Relaxed structures from a DFT study of these cases:
- an O vacancy with added N near the interface of amorphous HfO2 on amorphous In2O3
- an O vacancy near the interface of amorphous HfO2 on amorphous In2O3

They can include metastable forms and reference structures, such as a clean host or a free molecule. Learned potentials proposed many of the starting structures, and made any amorphous part.

A periodic cell (Hf40In52NO157, net moment 1 μB), relaxed in r2SCAN:
250
Lattice="11 0 0 0 11 0 0 0 26.2338" pbc="T T T"
O 10.886 9.492 0.013
Hf 7.719 8.148 0.208
Hf 5.583 5.484 0.333
O 9.528 7.147 0.258
O 5.848 9.472 0.253
O 0.004 4.578 0.403
O 3.9 6.46 0.534
In 9.846 0.239 0.626
O 1.073 0.828 0.574
In 1.817 5.705 0.56
O 7.739 0.875 0.744
O 2.727 3.683 0.994
O 2.804 9.665 1.122
In 5.736 0.344 1.39
In 0.77 2.918 1.425
In 4.343 8.294 1.437
O 3.783 1.268 1.593
O 6.506 7.196 1.654
O 8.667 9.333 1.669
O 9.912 1.988 1.89
In 10.715 8.315 1.901
In 7.932 2.86 2.045
O 5.579 4.605 2.109
O 1.499 7.231 2.082
In 2.128 0.14 2.456
O 6.1 2.015 2.643
In 4.187 3.06 2.7
O 1.008 4.735 2.902
O 8.255 4.714 3.035
O 0.197 10.174 3.065
O 5.622 10.143 3.209
O 1.375 1.939 3.295
In 7.483 9.147 3.332
O 4.253 7.478 3.407
In 6.495 5.92 3.464
In 10.154 5.327 3.631
In 2.355 6.416 3.786
O 10.017 7.45 3.751
In 10.288 1.407 3.911
O 8.247 1.968 4.086
O 3.496 4.487 4.179
O 7.147 7.557 4.517
O 2.671 10.529 4.501
In 6.333 0.919 4.564
O 4.341 1.964 4.646
In 1.568 3.586 4.67
O 10.424 3.396 4.763
In 4.225 9.012 4.87
O 7.884 10.403 4.937
In 0.777 9.556 5.033
O 2.229 8.019 5.283
O 6.412 4.97 5.42
In 8.289 3.55 5.508
O 1.251 5.568 5.559
O 10.707 0.442 5.69
O 9.221 5.463 5.677
In 8.938 7.492 5.671
In 4.798 3.672 5.814
In 3.193 0.834 6.133
O 6.687 2.34 6.224
O 5.086 10.639 6.167
O 1.829 2.533 6.45
O 10.35 8.867 6.473
O 4.6 7.865 6.66
In 8.98 10.53 6.659
In 10.745 4.907 7.024
In 2.607 6.701 6.992
O 4.155 5.149 7.222
In 5.997 6.279 7.178
O 7.554 7.84 7.205
O 9.618 3.061 7.406
In 0.32 1.551 7.53
O 4.206 2.287 7.463
O 1.873 10.86 7.604
In 5.991 1.314 7.881
In 5.716 9.273 7.897
O 1.563 5.009 8.125
O 7.394 10.717 8.08
O 10.064 6.443 8.296
O 10.11 0.069 8.393
In 2.946 3.571 8.511
O 7.252 5.085 8.6
O 1.684 7.676 8.578
In 0.359 9.246 8.581
O 4.694 10.896 9.021
In 8.249 7.114 9.099
O 5.926 7.595 9.147
In 8.696 3.445 9.317
O 1.499 2.124 9.354
In 2.652 0.309 9.601
O 6.612 2.312 9.62
In 0.685 6.05 9.705
O 9.549 8.822 9.704
O 10.473 4.308 9.905
In 8.615 10.763 9.995
O 4.023 4.143 10.155
In 6.035 4.386 10.22
O 1.328 9.961 10.447
O 9.341 1.754 10.62
O 6.684 9.954 10.847
In 5.571 0.746 10.876
In 0.352 2.864 11.072
O 7.901 4.204 11.246
O 7.928 7.224 11.188
In 5.685 7.983 11.217
O 3.597 1.097 11.341
O 3.545 7.415 11.268
O 0.446 7.13 11.448
O 1.654 4.717 11.511
N 5.809 5.86 11.814
In 9.67 8.241 11.82
In 3.625 5.398 11.889
In 1.971 8.591 11.882
O 9.031 10.267 12.073
In 8.288 2.541 12.401
O 6.719 1.171 12.508
O 0.974 1.602 12.734
In 7.742 5.757 12.799
O 10.233 3.682 12.851
In 3.058 2.241 13.019
In 0.246 5.502 12.959
O 4.442 3.74 13.098
O 5.814 8.727 13.225
In 10.512 0.001 13.303
O 0.195 9.04 13.289
In 7.213 10.259 13.258
O 9.515 6.776 13.426
O 3.105 9.091 13.557
O 9.28 1.573 14.004
O 7.219 3.533 14.119
O 1.592 3.97 14.222
O 4.029 6.107 14.177
O 3.663 1.045 14.598
Hf 0.131 2.672 14.6
O 6.788 6.032 14.647
O 0.809 6.478 14.731
Hf 4.522 8.131 14.734
O 8.746 9.302 14.709
Hf 5.406 4.381 14.799
In 2.255 10.464 14.833
O 0.506 0.566 15.123
Hf 10.454 8.051 15.137
O 6.911 0.392 15.154
Hf 2.446 5.54 15.524
Hf 7.944 2.258 15.589
O 9.695 3.684 15.627
O 1.201 8.865 15.728
O 3.601 3.887 15.92
O 6.155 8.447 15.88
O 3.869 9.795 16.082
Hf 4.938 0.661 16.191
O 5.911 2.654 16.228
O 9.268 6.588 16.298
O 3.336 7.219 16.336
Hf 7.155 6.874 16.473
Hf 8.102 10.131 16.499
O 9.143 0.897 16.584
O 0.897 2.466 16.597
O 5.684 5.402 16.728
O 10.083 9.478 16.927
Hf 9.413 4.777 17.279
Hf 0.088 0.776 17.398
O 8.044 3.279 17.445
O 1.74 5.088 17.363
Hf 2.273 8.555 17.395
O 6.256 10.757 17.48
O 3.677 1.208 17.623
Hf 2.575 3.152 17.641
O 7.875 8.419 17.765
O 1.551 10.454 17.869
Hf 6.246 4.024 17.997
O 0.662 7.522 18.137
O 7.664 5.646 18.25
O 4.405 3.473 18.551
O 10.615 4.477 18.787
Hf 9.92 8.651 18.806
O 8.48 10.429 18.822
O 10.094 1.576 19.042
O 1.509 1.702 18.95
Hf 6.579 9.703 19.122
O 3.184 9.07 19.203
Hf 2.936 0.183 19.369
Hf 1.213 5.853 19.371
O 5.855 7.858 19.362
O 2.138 3.922 19.632
O 3.153 6.299 19.568
O 9.074 7.21 19.905
O 4.974 10.744 19.91
Hf 0.25 2.949 20.13
O 6.146 4.484 20.083
Hf 7.16 6.419 20.215
O 10.509 9.914 20.246
Hf 8.951 0.62 20.433
Hf 4.101 3.687 20.522
Hf 4.042 7.694 20.507
O 7.214 1.81 20.596
O 0.529 7.43 20.661
O 3.679 1.723 20.782
O 7.193 10.248 21.061
O 0.297 4.926 21.186
O 1.941 10.767 21.206
O 9.593 2.503 21.343
O 8.442 5.146 21.292
Hf 5.634 0.789 21.539
O 5.495 6.67 21.507
Hf 0.863 9.113 21.729
Hf 7.46 3.5 21.831
Hf 9.914 6.543 21.837
O 1.103 2.482 21.991
O 3.206 4.732 21.985
O 7.815 7.604 21.994
O 2.804 8.077 22.045
O 5.383 2.864 22.151
O 9.336 0.131 22.377
O 10.027 8.535 22.64
O 4.268 10.936 22.731
Hf 2.478 1.07 22.823
Hf 8.059 9.565 22.882
Hf 1.327 4.453 23.022
O 6.474 4.789 23.2
O 0.659 6.465 23.218
Hf 10.242 1.796 23.286
Hf 6.504 6.808 23.379
O 6.796 0.325 23.519
O 8.216 2.775 23.511
Hf 4.453 4.402 23.617
O 6.174 8.837 23.64
O 0.82 0.606 23.817
O 3.007 2.824 23.818
O 1.173 9.045 23.818
O 9.216 6.289 23.893
O 10.759 3.666 24.003
O 4.577 6.44 23.967
Hf 2.643 7.316 24.003
O 2.511 5.234 24.512
Hf 5.042 10.308 24.535
Hf 10.487 7.877 24.682
O 8.595 9.019 24.8
O 3.146 0.426 24.871
O 3.544 8.914 24.911
O 9.374 1.127 25.023
Hf 7.447 1.773 25.104
In 9.41 4.764 25.336
O 6.9 6.557 25.424
O 4.991 3.886 25.511
O 5.496 1.132 25.585
O 1.3 7.389 25.608
Hf 1.802 10.076 25.57
In 3.551 2.241 25.878
O 7.849 3.601 26.188

A periodic cell (Hf40In52NO157, charge +4, net moment 1 μB), relaxed in r2SCAN:
250
Lattice="11 0 0 0 11 0 0 0 26.2338" pbc="T T T"
O 10.899 9.51 0.023
Hf 5.392 5.487 0.145
Hf 7.743 8.224 0.241
O 9.524 7.196 0.287
O 5.835 9.506 0.266
O 1.106 0.852 0.548
O 10.938 4.603 0.515
In 9.816 0.229 0.608
O 3.801 6.525 0.603
O 7.721 0.891 0.746
In 1.74 5.749 0.709
O 2.728 3.713 0.971
O 2.801 9.708 1.125
In 5.729 0.375 1.391
In 0.792 2.881 1.353
In 4.34 8.35 1.45
O 3.802 1.315 1.6
O 8.68 9.408 1.721
O 9.946 1.961 1.866
O 5.574 4.668 1.942
O 6.578 7.487 1.858
In 10.691 8.407 1.925
In 7.97 2.811 1.968
O 1.446 7.333 2.165
In 2.152 0.177 2.449
O 6.121 2.07 2.656
In 4.229 3.122 2.669
O 8.354 4.68 2.881
O 1.129 4.827 2.925
O 0.214 10.248 3.133
O 1.399 1.981 3.277
In 6.652 5.862 3.252
In 7.373 9.043 3.328
O 5.595 10.206 3.273
O 4.206 7.583 3.435
In 10.204 5.318 3.496
O 9.944 7.431 3.692
In 2.381 6.504 3.827
In 10.342 1.387 3.881
O 8.305 1.937 4.072
O 3.577 4.506 4.203
In 6.388 0.938 4.53
O 2.676 10.611 4.531
In 1.649 3.598 4.648
O 7.106 7.412 4.614
O 4.369 1.967 4.679
O 10.496 3.431 4.733
In 4.201 9.124 4.859
O 7.844 10.308 4.949
In 0.828 9.63 5.084
O 6.493 4.835 5.154
In 8.36 3.534 5.449
O 2.25 8.085 5.382
O 9.263 5.474 5.622
O 1.433 5.579 5.623
In 9.067 7.515 5.607
O 10.655 0.457 5.726
In 4.857 3.679 5.798
In 3.207 0.901 6.154
O 6.742 2.35 6.226
O 5.098 10.712 6.274
O 1.823 2.565 6.504
In 6.211 6.494 6.454
O 10.41 8.876 6.511
O 4.654 7.936 6.634
In 8.951 10.48 6.659
In 10.834 4.911 6.91
In 2.717 6.728 7.05
O 7.636 7.951 7.144
O 4.568 5.254 7.278
O 9.716 3.079 7.404
In 0.28 1.501 7.511
O 4.24 2.414 7.546
O 1.882 10.89 7.61
In 5.979 1.252 7.795
In 5.745 9.27 7.924
O 7.412 10.711 8.133
O 1.623 5.001 8.157
O 10.15 6.452 8.22
O 7.459 5.125 8.263
O 10.109 10.975 8.461
In 2.774 3.419 8.605
In 0.345 9.161 8.584
O 1.755 7.652 8.653
In 8.272 7.054 8.959
In 5.713 4.536 9.103
O 4.698 10.914 9.073
In 8.638 3.487 9.189
O 6.105 7.659 9.254
O 1.347 2.073 9.405
O 6.578 2.501 9.429
In 2.624 0.275 9.605
In 0.661 6.019 9.69
O 9.455 8.681 9.805
In 8.607 10.763 10.004
O 4.026 4.282 10.101
O 10.268 4.427 10.094
O 1.371 9.867 10.431
O 9.185 1.903 10.626
In 5.531 0.973 10.818
O 6.656 10.112 10.914
In 0.218 2.88 11.076
O 7.369 4.514 11.128
O 7.815 6.728 11.181
In 5.705 8.194 11.187
O 3.533 1.259 11.262
O 3.784 7.274 11.333
O 1.656 4.643 11.466
O 0.55 7.125 11.459
In 2.095 8.538 11.839
In 3.635 5.29 11.936
N 7.743 5.572 11.872
In 9.757 8.261 11.862
O 9.041 10.275 12.033
In 8.158 2.697 12.357
O 6.652 1.304 12.479
O 0.841 1.769 12.76
In 2.969 2.286 13.024
O 9.982 3.981 12.984
In 0.407 5.554 12.958
O 4.468 3.73 13.072
O 5.917 8.661 13.182
In 7.17 10.352 13.197
O 0.284 9.105 13.298
O 9.656 6.957 13.477
O 3.199 9.083 13.479
In 10.313 10.947 13.537
O 9.226 1.693 13.967
In 8.502 5.34 14.067
O 3.994 6.087 14.14
O 7.232 3.568 14.155
O 1.542 4.023 14.197
O 3.634 1.049 14.537
Hf 0.079 2.72 14.627
O 8.857 9.497 14.614
O 6.643 6.037 14.718
Hf 4.568 8.129 14.726
In 2.26 10.453 14.74
O 0.787 6.473 14.824
Hf 5.332 4.364 14.856
O 6.891 0.38 15.108
O 0.532 0.621 15.132
Hf 10.52 8.125 15.153
Hf 7.901 2.183 15.631
O 9.576 3.8 15.593
Hf 2.445 5.569 15.584
O 1.263 8.91 15.717
O 6.246 8.506 15.809
O 3.55 3.865 15.887
O 3.906 9.787 15.99
O 9.046 6.452 16.142
Hf 4.895 0.64 16.182
O 5.885 2.639 16.2
O 3.385 7.245 16.321
O 9.149 0.849 16.541
Hf 8.068 10.065 16.486
O 0.796 2.554 16.597
Hf 7.02 6.868 16.609
O 5.603 5.346 16.82
O 10.017 9.306 16.88
Hf 0.097 0.813 17.418
Hf 9.324 4.751 17.384
O 1.784 5.1 17.403
Hf 2.269 8.548 17.432
O 8.023 3.212 17.484
O 6.257 10.766 17.455
O 3.605 1.169 17.571
Hf 2.544 3.14 17.663
O 7.822 8.382 17.779
O 1.477 10.412 17.911
Hf 6.22 3.969 18.068
O 0.66 7.5 18.115
O 7.639 5.604 18.306
O 4.383 3.388 18.55
O 10.616 4.485 18.795
O 8.489 10.399 18.779
O 1.489 1.705 18.915
Hf 9.927 8.639 18.86
O 10.075 1.582 19.025
Hf 6.563 9.696 19.122
O 3.194 9.064 19.201
Hf 2.918 0.163 19.396
Hf 1.217 5.852 19.406
O 5.835 7.839 19.374
O 2.125 3.907 19.636
O 3.147 6.313 19.587
O 9.034 7.217 19.908
O 4.966 10.751 19.886
O 6.08 4.492 20.105
Hf 0.23 2.946 20.151
Hf 7.114 6.426 20.3
O 10.482 9.922 20.277
Hf 8.936 0.603 20.421
Hf 4.069 3.649 20.527
O 7.192 1.797 20.563
Hf 4.031 7.689 20.564
O 0.487 7.443 20.651
O 3.633 1.691 20.796
O 7.194 10.222 21.036
O 0.293 4.92 21.189
O 1.922 10.732 21.194
O 9.573 2.488 21.329
O 8.436 5.123 21.277
Hf 5.628 0.766 21.547
O 5.476 6.707 21.604
Hf 7.46 3.472 21.82
Hf 0.844 9.098 21.771
Hf 9.885 6.532 21.859
O 1.075 2.463 21.99
O 3.196 4.733 21.959
O 7.814 7.575 22.012
O 5.367 2.839 22.139
O 2.767 8.022 22.09
O 9.309 0.127 22.367
O 10.008 8.526 22.661
O 4.251 10.882 22.705
Hf 2.476 1.051 22.813
Hf 8.048 9.561 22.888
Hf 1.308 4.437 23.038
O 6.483 4.77 23.188
Hf 10.23 1.77 23.284
O 0.563 6.426 23.263
O 6.766 0.302 23.472
O 8.209 2.737 23.482
Hf 6.599 6.766 23.484
Hf 4.444 4.375 23.562
O 6.195 8.794 23.684
O 0.812 0.558 23.795
O 2.977 2.815 23.791
O 9.083 6.292 23.919
O 1.167 8.998 23.854
O 10.756 3.639 24.043
Hf 2.644 7.292 24.072
O 4.667 6.357 24.176
O 2.526 5.225 24.464
Hf 5.04 10.288 24.526
Hf 10.472 7.868 24.71
O 3.149 0.421 24.838
O 8.603 9.056 24.818
O 3.543 8.899 24.941
O 9.351 1.091 25.004
Hf 7.43 1.765 25.08
In 9.408 4.751 25.346
O 4.974 3.802 25.442
O 5.492 1.107 25.567
O 6.888 6.58 25.578
O 1.272 7.332 25.633
Hf 1.8 10.096 25.562
In 3.529 2.224 25.859
O 7.874 3.548 26.133

A periodic cell (Hf40In52NO157, charge +1, net moment 2 μB), relaxed in r2SCAN:
250
Lattice="11 0 0 0 11 0 0 0 26.2338" pbc="T T T"
O 10.886 9.494 0.014
Hf 7.722 8.149 0.21
Hf 5.589 5.476 0.324
O 9.529 7.154 0.266
O 5.844 9.47 0.262
O 10.995 4.58 0.412
O 3.903 6.45 0.531
In 9.842 0.239 0.627
O 1.071 0.83 0.577
In 1.816 5.7 0.552
O 7.734 0.882 0.747
O 2.724 3.681 0.996
O 2.797 9.663 1.124
In 5.731 0.34 1.392
In 0.768 2.914 1.421
In 4.331 8.288 1.42
O 3.782 1.267 1.594
O 6.516 7.192 1.655
O 8.665 9.341 1.673
O 9.913 1.988 1.894
In 10.717 8.317 1.895
In 7.928 2.843 2.037
O 5.579 4.598 2.101
O 1.498 7.225 2.081
In 2.127 0.14 2.455
O 6.096 2.01 2.653
In 4.187 3.059 2.698
O 1 4.73 2.909
O 8.235 4.671 3.099
O 0.198 10.174 3.072
O 5.62 10.146 3.228
O 1.372 1.936 3.302
In 7.481 9.141 3.332
O 4.26 7.472 3.4
In 6.471 5.929 3.452
In 10.146 5.331 3.615
O 10.007 7.452 3.745
In 2.359 6.413 3.78
In 10.295 1.402 3.915
O 8.253 1.933 4.081
O 3.494 4.486 4.179
O 7.132 7.553 4.526
O 2.673 10.524 4.508
In 6.334 0.911 4.562
O 4.33 1.96 4.652
In 1.568 3.583 4.667
O 10.42 3.4 4.787
In 4.23 9.014 4.858
In 0.781 9.546 5.03
O 7.875 10.377 4.957
O 2.237 8.013 5.285
In 8.263 3.568 5.438
O 6.385 4.975 5.403
O 1.261 5.567 5.563
O 10.713 0.439 5.701
O 9.198 5.474 5.666
In 8.935 7.505 5.664
In 4.784 3.668 5.818
In 3.186 0.834 6.133
O 6.683 2.357 6.211
O 5.091 10.654 6.186
O 1.83 2.541 6.463
O 10.359 8.861 6.483
O 4.604 7.876 6.661
In 8.99 10.528 6.662
In 10.729 4.897 6.977
In 2.597 6.69 6.992
In 6.005 6.296 7.106
O 4.155 5.154 7.237
O 7.547 7.849 7.209
O 9.633 3.061 7.432
In 0.308 1.554 7.531
O 4.203 2.288 7.479
O 1.873 10.867 7.617
In 5.989 1.294 7.848
In 5.725 9.276 7.885
O 1.512 4.985 8.134
O 7.406 10.719 8.086
O 10.034 6.415 8.284
O 10.12 0.056 8.414
In 2.903 3.556 8.491
O 7.251 5.098 8.563
O 1.679 7.651 8.588
In 0.377 9.244 8.582
O 4.703 10.895 9.035
In 8.24 7.114 9.103
O 5.943 7.603 9.167
In 8.677 3.464 9.302
O 1.461 2.127 9.369
In 2.655 0.322 9.603
O 6.603 2.337 9.578
In 0.636 6.043 9.693
O 9.554 8.799 9.716
O 10.374 4.367 10.036
In 8.628 10.774 9.994
O 3.972 4.16 10.145
In 5.966 4.377 10.064
O 1.383 9.92 10.442
O 9.294 1.799 10.621
O 6.699 10.009 10.848
In 5.569 0.796 10.87
In 0.315 2.861 11.085
O 7.88 7.236 11.228
In 5.75 8.079 11.19
O 3.592 1.131 11.333
O 7.746 4.26 11.284
O 3.675 7.364 11.311
O 1.629 4.693 11.509
O 0.49 7.129 11.452
N 5.809 5.755 11.815
In 9.698 8.252 11.819
In 3.576 5.343 11.924
In 2.029 8.56 11.875
O 9.046 10.276 12.058
In 8.265 2.578 12.415
O 6.711 1.196 12.511
O 0.946 1.607 12.741
O 10.188 3.706 12.871
In 7.784 5.778 12.864
In 3.035 2.24 13.031
In 0.25 5.499 12.965
O 4.463 3.724 13.083
O 5.861 8.698 13.2
O 0.222 9.035 13.287
In 7.225 10.284 13.257
O 9.536 6.8 13.417
In 10.48 10.975 13.365
O 3.145 9.08 13.541
O 9.27 1.583 14.007
O 7.236 3.571 14.139
O 1.596 3.961 14.204
O 4.007 6.091 14.151
O 3.666 1.038 14.589
Hf 0.126 2.669 14.605
O 6.73 6.073 14.628
O 0.801 6.465 14.745
Hf 4.551 8.115 14.732
O 8.789 9.352 14.679
Hf 5.4 4.372 14.815
In 2.269 10.451 14.816
O 6.917 0.392 15.149
O 0.521 0.565 15.133
Hf 10.47 8.062 15.15
Hf 2.445 5.538 15.529
Hf 7.952 2.255 15.604
O 9.695 3.678 15.638
O 1.226 8.862 15.72
O 3.602 3.882 15.908
O 6.196 8.471 15.852
O 3.89 9.783 16.062
Hf 4.943 0.654 16.192
O 5.916 2.652 16.221
O 9.242 6.577 16.271
O 3.361 7.215 16.321
Hf 7.159 6.879 16.486
Hf 8.106 10.123 16.499
O 9.154 0.887 16.583
O 0.903 2.473 16.592
O 5.696 5.393 16.724
O 10.079 9.432 16.91
Hf 9.41 4.776 17.287
Hf 0.104 0.786 17.405
O 1.756 5.087 17.365
Hf 2.289 8.549 17.397
O 8.049 3.27 17.459
O 6.267 10.762 17.48
O 3.678 1.201 17.616
Hf 2.58 3.148 17.648
O 7.868 8.414 17.764
O 1.548 10.443 17.87
Hf 6.253 4.02 18.009
O 0.674 7.516 18.122
O 7.666 5.645 18.252
O 4.411 3.469 18.547
O 10.623 4.48 18.782
Hf 9.935 8.648 18.818
O 8.495 10.42 18.813
O 1.513 1.702 18.942
O 10.099 1.58 19.04
Hf 6.587 9.703 19.124
O 3.197 9.072 19.193
Hf 2.943 0.18 19.374
Hf 1.22 5.854 19.372
O 5.858 7.859 19.359
O 2.143 3.92 19.632
O 3.157 6.307 19.56
O 9.071 7.217 19.904
O 4.981 10.743 19.91
Hf 0.252 2.951 20.133
O 6.146 4.486 20.084
Hf 7.16 6.422 20.224
O 10.516 9.921 20.249
Hf 8.956 0.619 20.432
Hf 4.106 3.683 20.524
Hf 4.045 7.697 20.508
O 7.218 1.811 20.594
O 0.522 7.439 20.645
O 3.683 1.721 20.778
O 7.203 10.249 21.057
O 0.301 4.927 21.181
O 1.946 10.765 21.203
O 9.596 2.502 21.344
O 8.447 5.144 21.286
Hf 5.64 0.789 21.541
O 5.495 6.676 21.507
Hf 0.865 9.113 21.732
Hf 7.466 3.5 21.833
Hf 9.916 6.543 21.838
O 1.106 2.481 21.988
O 3.21 4.733 21.98
O 7.817 7.599 21.997
O 2.801 8.078 22.041
O 5.386 2.863 22.149
O 9.338 0.132 22.376
O 10.028 8.535 22.639
O 4.27 10.936 22.73
Hf 2.481 1.07 22.822
Hf 8.062 9.566 22.883
Hf 1.332 4.453 23.02
O 6.475 4.793 23.196
O 0.665 6.468 23.208
Hf 10.244 1.794 23.288
Hf 6.502 6.811 23.384
O 6.798 0.33 23.515
O 8.22 2.784 23.517
Hf 4.455 4.402 23.614
O 6.176 8.841 23.639
O 0.822 0.604 23.817
O 3.008 2.825 23.814
O 1.174 9.045 23.819
O 9.225 6.287 23.895
O 10.768 3.663 24.004
O 4.577 6.439 23.968
Hf 2.642 7.317 24.002
O 2.511 5.233 24.511
Hf 5.041 10.308 24.534
Hf 10.488 7.876 24.683
O 8.597 9.019 24.801
O 3.147 0.428 24.87
O 3.544 8.913 24.916
O 9.37 1.127 25.024
Hf 7.443 1.774 25.101
In 9.411 4.753 25.328
O 6.902 6.56 25.424
O 4.993 3.88 25.506
O 5.496 1.128 25.587
O 1.298 7.386 25.607
Hf 1.8 10.08 25.567
In 3.551 2.241 25.876
O 7.843 3.607 26.193

A periodic cell (Hf40In52NO157, charge +3), relaxed in r2SCAN:
250
Lattice="11 0 0 0 11 0 0 0 26.2338" pbc="T T T"
O 10.9 9.504 0.015
Hf 5.386 5.5 0.14
Hf 7.743 8.221 0.238
O 5.843 9.507 0.244
O 9.526 7.188 0.274
O 1.107 0.85 0.535
O 10.958 4.598 0.479
In 9.825 0.228 0.61
O 3.798 6.543 0.589
O 7.727 0.883 0.74
In 1.742 5.754 0.726
O 2.734 3.715 0.959
O 2.809 9.71 1.114
In 0.794 2.888 1.349
In 5.73 0.376 1.381
In 4.351 8.356 1.469
O 3.8 1.314 1.584
O 8.678 9.398 1.712
O 6.555 7.487 1.834
O 9.946 1.966 1.853
O 5.572 4.67 1.926
In 10.692 8.406 1.93
In 7.97 2.819 1.963
O 1.456 7.344 2.163
In 2.152 0.178 2.443
O 6.119 2.073 2.636
In 4.226 3.124 2.654
O 8.379 4.724 2.766
O 1.122 4.825 2.902
O 0.205 10.256 3.11
In 6.677 5.855 3.225
O 5.58 10.203 3.241
O 1.397 1.984 3.262
In 7.367 9.058 3.323
O 4.203 7.588 3.445
In 10.199 5.314 3.5
O 9.958 7.432 3.692
In 2.377 6.511 3.832
In 10.332 1.398 3.873
O 8.297 1.974 4.06
O 3.569 4.513 4.177
In 6.376 0.951 4.524
O 2.662 10.622 4.518
In 1.652 3.597 4.638
O 7.122 7.413 4.582
O 4.359 1.973 4.66
O 10.5 3.432 4.728
In 4.181 9.139 4.862
O 7.829 10.338 4.927
O 6.503 4.828 5.121
In 0.812 9.638 5.075
O 2.233 8.094 5.378
In 8.36 3.518 5.496
O 9.252 5.465 5.596
O 1.428 5.577 5.607
In 9.075 7.507 5.611
O 10.64 0.459 5.71
In 4.851 3.69 5.767
In 3.203 0.906 6.152
O 6.731 2.348 6.231
O 5.084 10.734 6.262
In 6.185 6.521 6.387
O 1.826 2.563 6.499
O 10.394 8.885 6.504
O 4.64 7.963 6.635
In 8.931 10.482 6.651
In 10.832 4.906 6.889
In 2.701 6.739 7.051
O 7.607 7.945 7.122
O 4.561 5.289 7.218
O 9.711 3.077 7.393
In 0.273 1.492 7.501
O 4.266 2.476 7.557
O 1.873 10.891 7.607
In 5.966 1.242 7.8
In 5.734 9.269 7.932
O 7.396 10.699 8.134
O 1.605 5.003 8.156
O 10.125 6.446 8.184
O 7.466 5.103 8.299
O 10.09 10.98 8.457
In 2.738 3.406 8.617
In 0.336 9.18 8.579
O 1.737 7.659 8.657
In 8.249 7.054 8.936
In 5.663 4.464 8.968
O 4.684 10.913 9.087
In 8.645 3.473 9.186
O 6.134 7.692 9.304
O 1.319 2.059 9.408
O 6.572 2.493 9.446
In 2.614 0.27 9.617
In 0.62 6.037 9.669
O 9.43 8.665 9.815
In 8.593 10.759 10.004
O 4.028 4.29 10.078
O 10.244 4.445 10.135
O 1.337 9.881 10.449
O 9.187 1.904 10.65
In 5.517 1.022 10.835
O 6.633 10.155 10.946
In 0.219 2.871 11.076
O 7.375 4.524 11.234
O 7.822 6.659 11.232
In 5.594 8.3 11.178
O 3.512 1.277 11.283
O 3.747 7.286 11.335
O 1.669 4.592 11.495
O 0.55 7.108 11.466
In 2.075 8.547 11.843
In 3.646 5.285 11.902
N 7.772 5.558 11.902
In 9.767 8.264 11.869
O 9.036 10.277 12.044
In 8.176 2.665 12.394
O 6.634 1.319 12.518
O 0.81 1.751 12.785
In 2.959 2.315 13.037
O 9.981 3.989 13.032
In 0.425 5.545 12.955
O 4.486 3.744 13.077
O 5.915 8.655 13.187
In 7.167 10.356 13.201
O 0.287 9.107 13.306
O 9.661 6.956 13.49
O 3.201 9.09 13.485
In 10.343 10.968 13.505
O 9.229 1.685 14.005
In 8.55 5.324 14.131
O 7.247 3.567 14.187
O 1.554 4.003 14.218
O 4.016 6.091 14.164
O 3.631 1.066 14.553
Hf 0.083 2.714 14.648
O 8.862 9.491 14.629
O 6.675 6.029 14.725
Hf 4.563 8.129 14.726
In 2.266 10.461 14.744
O 0.796 6.468 14.829
Hf 5.343 4.37 14.855
O 6.894 0.379 15.125
O 0.527 0.608 15.154
Hf 10.528 8.132 15.15
O 9.587 3.793 15.632
Hf 2.455 5.567 15.588
Hf 7.9 2.179 15.655
O 1.274 8.908 15.719
O 6.236 8.499 15.818
O 3.562 3.864 15.896
O 3.905 9.79 16.003
Hf 4.897 0.638 16.186
O 5.887 2.637 16.22
O 9.059 6.449 16.164
O 3.387 7.243 16.334
Hf 8.079 10.066 16.488
O 9.149 0.848 16.565
O 0.806 2.543 16.611
Hf 7.02 6.869 16.611
O 5.603 5.353 16.824
O 10.036 9.32 16.89
Hf 0.102 0.797 17.422
Hf 9.322 4.752 17.41
O 1.79 5.095 17.407
Hf 2.275 8.545 17.433
O 8.022 3.21 17.51
O 6.26 10.761 17.462
O 3.613 1.166 17.582
Hf 2.55 3.135 17.664
O 7.837 8.38 17.776
O 1.488 10.408 17.92
Hf 6.216 3.971 18.068
O 0.666 7.495 18.12
O 7.634 5.606 18.313
O 4.386 3.384 18.556
O 10.625 4.481 18.806
O 8.494 10.393 18.786
O 1.496 1.697 18.923
Hf 9.934 8.635 18.86
O 10.083 1.576 19.029
Hf 6.569 9.691 19.121
O 3.201 9.059 19.205
Hf 2.926 0.158 19.398
Hf 1.227 5.847 19.409
O 5.842 7.832 19.368
O 2.132 3.902 19.638
O 3.156 6.309 19.588
O 9.042 7.208 19.904
O 4.973 10.743 19.891
O 6.083 4.486 20.11
Hf 0.24 2.938 20.153
Hf 7.118 6.421 20.302
O 10.49 9.916 20.276
Hf 8.941 0.599 20.421
Hf 4.076 3.64 20.531
O 7.197 1.79 20.561
Hf 4.037 7.687 20.565
O 0.495 7.437 20.654
O 3.638 1.684 20.8
O 7.199 10.217 21.036
O 0.303 4.917 21.191
O 1.928 10.726 21.195
O 9.579 2.484 21.328
O 8.444 5.116 21.27
Hf 5.637 0.757 21.552
O 5.482 6.707 21.602
Hf 7.465 3.466 21.815
Hf 0.851 9.093 21.773
Hf 9.891 6.526 21.858
O 1.082 2.458 21.989
O 3.202 4.729 21.954
O 7.821 7.571 22.005
O 5.373 2.83 22.141
O 2.772 8.015 22.09
O 9.316 0.121 22.364
O 10.013 8.521 22.658
O 4.254 10.875 22.701
Hf 2.483 1.045 22.812
Hf 8.053 9.556 22.885
Hf 1.312 4.433 23.038
O 6.489 4.769 23.176
Hf 10.234 1.766 23.283
O 0.562 6.421 23.265
O 6.77 0.294 23.465
O 8.21 2.723 23.472
Hf 6.612 6.762 23.484
Hf 4.45 4.376 23.56
O 6.197 8.789 23.671
O 0.816 0.554 23.789
O 2.981 2.813 23.786
O 9.079 6.289 23.909
O 1.171 8.994 23.852
O 10.751 3.639 24.03
Hf 2.648 7.29 24.076
O 4.677 6.357 24.173
O 2.538 5.223 24.452
Hf 5.046 10.281 24.526
Hf 10.476 7.865 24.71
O 3.154 0.42 24.832
O 8.602 9.05 24.811
O 3.546 8.9 24.93
O 9.358 1.082 24.999
Hf 7.437 1.76 25.08
In 9.407 4.759 25.349
O 4.977 3.809 25.437
O 5.496 1.109 25.554
O 6.899 6.571 25.57
O 1.276 7.327 25.629
Hf 1.803 10.096 25.563
In 3.534 2.226 25.852
O 7.88 3.537 26.114
